Relaxed structures from a DFT study of the aqueous cleavage of the Si-N bond of Si(NHSiH3)F2-NHSiH3 (a cluster model of silicon nitride) by HF with H3O⁺; 3 further explicit waters, its parts already together

They can include metastable forms and fragments. Learned potentials proposed many of the starting structures.

The reactants' complex (3 F, 18 H, 2 N, 4 O and 3 Si atoms, charge +1, singlet), relaxed in B3LYP-D4 in a continuum of water:
30
pbc="F F F"
F -0.354 2.401 -0.86
Si -0.21 1.834 0.644
F -0.732 3.073 1.521
N -1.163 0.496 0.98
Si -2.79 0.325 1.59
N 1.451 1.495 0.869
Si 2.133 0.709 2.303
F -1.149 -2.335 -0.06
O 0.134 0.3 -2.92
O 2.048 -0.305 -1.258
O 1.527 -2.564 -0.314
O -1.878 -1.364 -2.114
H -0.772 -0.398 0.661
H -2.81 -0.654 2.702
H -3.233 1.653 2.07
H -3.709 -0.151 0.527
H 2.066 2.231 0.503
H 1.64 -0.685 2.34
H 1.733 1.405 3.549
H 3.603 0.746 2.147
H 1.936 -2.663 0.561
H -0.107 1.22 -2.712
H 0.334 0.287 -3.871
H -2.672 -0.824 -1.965
H 1.348 -0.098 -1.966
H 1.887 0.345 -0.514
H 1.844 -1.266 -0.864
H 0.555 -2.56 -0.153
H -1.483 -1.914 -0.96
H -1.179 -0.738 -2.438

The products' complex (3 F, 18 H, 2 N, 4 O and 3 Si atoms, charge +1, singlet), relaxed in B3LYP-D4 in a continuum of water:
30
pbc="F F F"
F 2.604 0.047 -2.92
Si 1.831 0.367 -1.524
F 3.118 -0.175 -0.61
N 0.362 1.098 -2.619
Si -0.849 2.181 -1.804
N -0.39 -0.77 2.576
Si 0.476 0.818 2.832
F 2.012 1.887 -0.954
O 1.351 -2.456 1.053
O -2.729 -0.433 1.115
O -1.908 -1.026 -1.413
O 0.746 -0.694 -0.901
H -0.116 0.308 -3.07
H -2.11 2.096 -2.569
H -1.022 1.717 -0.418
H -0.283 3.542 -1.861
H -0.658 -1.219 3.462
H -0.476 1.684 3.552
H 0.798 1.319 1.487
H 1.676 0.505 3.629
H 0.206 -1.457 2.061
H -1.283 -0.647 2.016
H 0.787 1.617 -3.399
H 1.082 -3.37 0.862
H -0.934 -1.032 -1.262
H -2.126 -1.909 -1.748
H -2.495 -0.644 0.175
H 2.269 -2.517 1.362
H -2.998 0.499 1.105
H 1.061 -1.337 -0.217

An intermediate (3 F, 18 H, 2 N, 4 O and 3 Si atoms, charge +1, singlet), relaxed in B3LYP-D4 in a continuum of water:
30
pbc="F F F"
F 0.275 2.951 -0.02
Si 0.465 1.295 0.094
F 0.658 1.337 1.755
N -1.44 1.102 0.306
Si -2.5 1.331 -1.148
N 2.373 1.516 -0.12
Si 3.473 0.07 -0.127
F 0.323 1.076 -1.564
O -0.023 -1.788 2.322
O -2.26 -1.734 0.769
O -0.57 -2.109 -1.452
O 0.693 -0.518 0.211
H -1.726 1.765 1.038
H -2.156 2.618 -1.776
H -3.889 1.353 -0.639
H -2.295 0.181 -2.044
H 2.683 2.165 0.615
H 3.096 -0.781 -1.268
H 4.838 0.61 -0.311
H 3.352 -0.598 1.18
H 2.516 2.043 -0.992
H -3.129 -2.161 0.808
H -1.674 0.17 0.696
H -0.947 -1.872 1.985
H 0.292 -1.099 -0.505
H -0.866 -1.72 -2.291
H -0.135 -2.944 -1.689
H 0.498 -0.973 1.108
H -1.841 -2.039 -0.064
H -0.085 -1.246 3.124

An intermediate (3 F, 18 H, 2 N, 4 O and 3 Si atoms, charge +1, singlet), relaxed in B3LYP-D4 in a continuum of water:
30
pbc="F F F"
F -0.1 2.46 0.742
Si -0.413 1.194 -0.339
F -0.756 -0.096 -1.388
N 1.481 0.936 -0.661
Si 2.656 1.887 0.331
N -2.325 1.471 -0.125
Si -3.232 0.358 0.981
F -0.445 2.282 -1.627
O 0.299 -2.327 0.794
O 2.678 -1.824 -0.155
O -1.23 -2.805 -1.233
O -0.39 0.057 0.998
H 1.649 1.13 -1.657
H 2.409 1.568 1.749
H 2.484 3.316 0.016
H 4.006 1.43 -0.07
H -2.746 1.439 -1.062
H -3.005 -1.028 0.545
H -2.798 0.628 2.363
H -4.662 0.714 0.823
H -2.467 2.443 0.179
H 3.408 -1.845 0.485
H 1.72 -0.064 -0.551
H -0.009 -1.324 0.924
H 1.246 -2.25 0.448
H -0.84 -3.309 -1.964
H -1.181 -1.866 -1.505
H -0.151 0.441 1.853
H 2.982 -2.357 -0.908
H -0.268 -2.661 0.016

An intermediate (3 F, 18 H, 2 N, 4 O and 3 Si atoms, charge +1, singlet), relaxed in B3LYP-D4 in a continuum of water:
30
pbc="F F F"
F 0.455 -2.364 -0.699
Si 1.069 -0.829 -0.282
F 1.284 -0.483 -1.866
N 2.24 -1.521 0.746
Si 2.595 -3.203 0.994
N -0.641 -0.395 0.292
Si -1.597 -1.659 1.191
F 1.553 0.767 0.114
O -1.273 2.865 -0.946
O -2.108 0.612 -1.987
O -1.092 2.215 1.576
O 1.205 2.948 -1.468
H 2.844 -0.866 1.24
H 3.746 -3.258 1.932
H 2.979 -3.896 -0.262
H 1.461 -3.945 1.597
H -0.631 0.485 0.841
H -2.231 -2.541 0.196
H -0.667 -2.369 2.085
H -2.609 -0.906 1.96
H -1.188 -0.134 -0.56
H -1.642 2.036 -1.395
H -0.273 2.937 -1.226
H -1.261 2.67 0.051
H -1.773 0.416 -2.877
H -3.07 0.481 -2.034
H -0.406 2.714 2.049
H -1.892 2.291 2.12
H 1.432 2.787 -2.398
H 1.491 2.144 -0.982

An intermediate (3 F, 18 H, 2 N, 4 O and 3 Si atoms, charge +1, singlet), relaxed in B3LYP-D4 in a continuum of water:
30
pbc="F F F"
F -2.474 2.308 -0.603
Si -1.789 0.96 0.091
F -1.595 1.759 1.494
N -1.017 -0.559 0.974
Si -1.775 -1.117 2.532
N -0.465 0.948 -1.154
Si -0.756 1.728 -2.779
F -3.086 0.054 -0.256
O 2.703 -2.085 -0.147
O 0.263 -1.741 -1.419
O 1.751 -0.17 1.58
O 1.74 2.066 0.033
H -0.972 -1.342 0.304
H -1.544 -2.572 2.621
H -1.085 -0.386 3.611
H -3.213 -0.796 2.48
H 0.385 1.429 -0.718
H 0.349 1.234 -3.626
H -0.686 3.187 -2.599
H -2.062 1.259 -3.274
H -0.012 -0.364 1.198
H 3.502 -1.841 -0.642
H 1.16 -1.922 -1.054
H 1.54 2.868 0.54
H 2.082 -0.254 2.487
H -0.127 -0.039 -1.315
H 0.263 -2.102 -2.318
H 2.185 -0.886 1.057
H 2.881 -2.976 0.194
H 1.854 1.349 0.705

An intermediate (3 F, 18 H, 2 N, 4 O and 3 Si atoms, charge +1, singlet), relaxed in B3LYP-D4 in a continuum of water:
30
pbc="F F F"
F -0.813 -0.995 1.147
Si -1.121 -0.503 -0.521
F -1.332 -0.061 -2.161
N -0.326 1.044 -0.195
Si -0.671 2.47 -1.174
N -2.795 -0.818 -0.334
Si -4.038 -0.673 -1.531
F -0.112 -1.725 -0.999
O 1.511 -1.48 2.091
O 2.303 0.799 -0.158
O 2.576 0.88 2.484
O 2.536 -1.826 -0.277
H -0.341 1.264 0.805
H 0.071 2.404 -2.452
H -0.18 3.633 -0.393
H -2.116 2.653 -1.439
H -3.098 -1.141 0.583
H -3.829 -1.569 -2.698
H -5.314 -1.062 -0.875
H -4.188 0.71 -2.05
H 3.276 -2.386 -0.563
H 1.905 -0.587 2.362
H 2.005 -1.748 1.247
H 0.564 -1.302 1.787
H 1.249 0.873 -0.236
H 2.503 0.958 0.813
H 2.041 1.543 2.953
H 3.456 0.906 2.896
H 2.527 -0.169 -0.319
H 1.749 -2.092 -0.791
